Relaxed surfaces of InGaTe3 (Cc)

Miller indices refer to the conventional cell with roughly a = 7.6 Å, b = 13.2 Å, c = 7.6 Å, beta = 109.6°. A slab's termination, or an adsorbate's site, needn't be the most stable one. Unless it was free, the lattice is the bulk crystal's, which may come from another functional.

A (010) slab (4 Ga, 4 In and 12 Te atoms), relaxed in r2SCAN+rVV10 with the first 6 atoms held:
20
Lattice="7.4386 0 0 -2.5669 6.9985 0 0 0 25.0693" pbc="T T F"
In 3.707 0.014 11.381
Te 0.832 4.204 11.439
Te 6.23 1.049 11.454
Te 2.115 0.704 13.631
Te 4.947 4.549 13.615
In 2.424 3.514 13.688
Te 6.009 0.525 7.005
Te 1.087 4.548 7.241
In 6.299 3.092 7.801
Te 2.311 0.804 9.022
Ga 7.157 0.015 9.274
Ga 2.199 3.448 9.296
Te 4.671 4.35 9.692
Te 5.954 0.85 15.377
Ga 5.873 3.515 15.796
Ga 0.916 6.947 15.774
Te 1.028 4.303 16.047
In 5.016 6.591 17.269
Te 2.37 1.048 17.828
Te 4.725 4.025 18.064

A (010) slab with NH3 added as an adsorbate (4 Ga, 3 H, 4 In, 1 N and 12 Te atoms), relaxed in r2SCAN+rVV10 with the first 13 atoms held:
24
Lattice="7.4386 0 0 -2.5669 6.9985 0 0 0 25.0693" pbc="T T F"
Te 6.009 0.525 5.755
Te 1.087 4.548 5.991
In 6.299 3.092 6.551
Te 2.311 0.804 7.772
Ga 7.157 0.015 8.024
Ga 2.199 3.448 8.046
Te 4.671 4.35 8.442
In 3.707 0.014 10.131
Te 6.23 1.049 10.204
Te 0.832 4.204 10.189
Te 2.115 0.704 12.381
In 2.424 3.514 12.438
Te 4.947 4.549 12.365
Te 6.021 0.861 14.117
Ga 5.88 3.531 14.536
Ga 0.961 6.985 14.505
Te 1.028 4.334 14.788
In 4.919 6.773 16.268
Te 2.456 1.045 16.613
Te 4.715 4.099 16.793
H 5.197 0.446 17.795
N 6.172 0.719 17.927
H 6.196 1.738 17.865
H 6.447 0.454 18.867
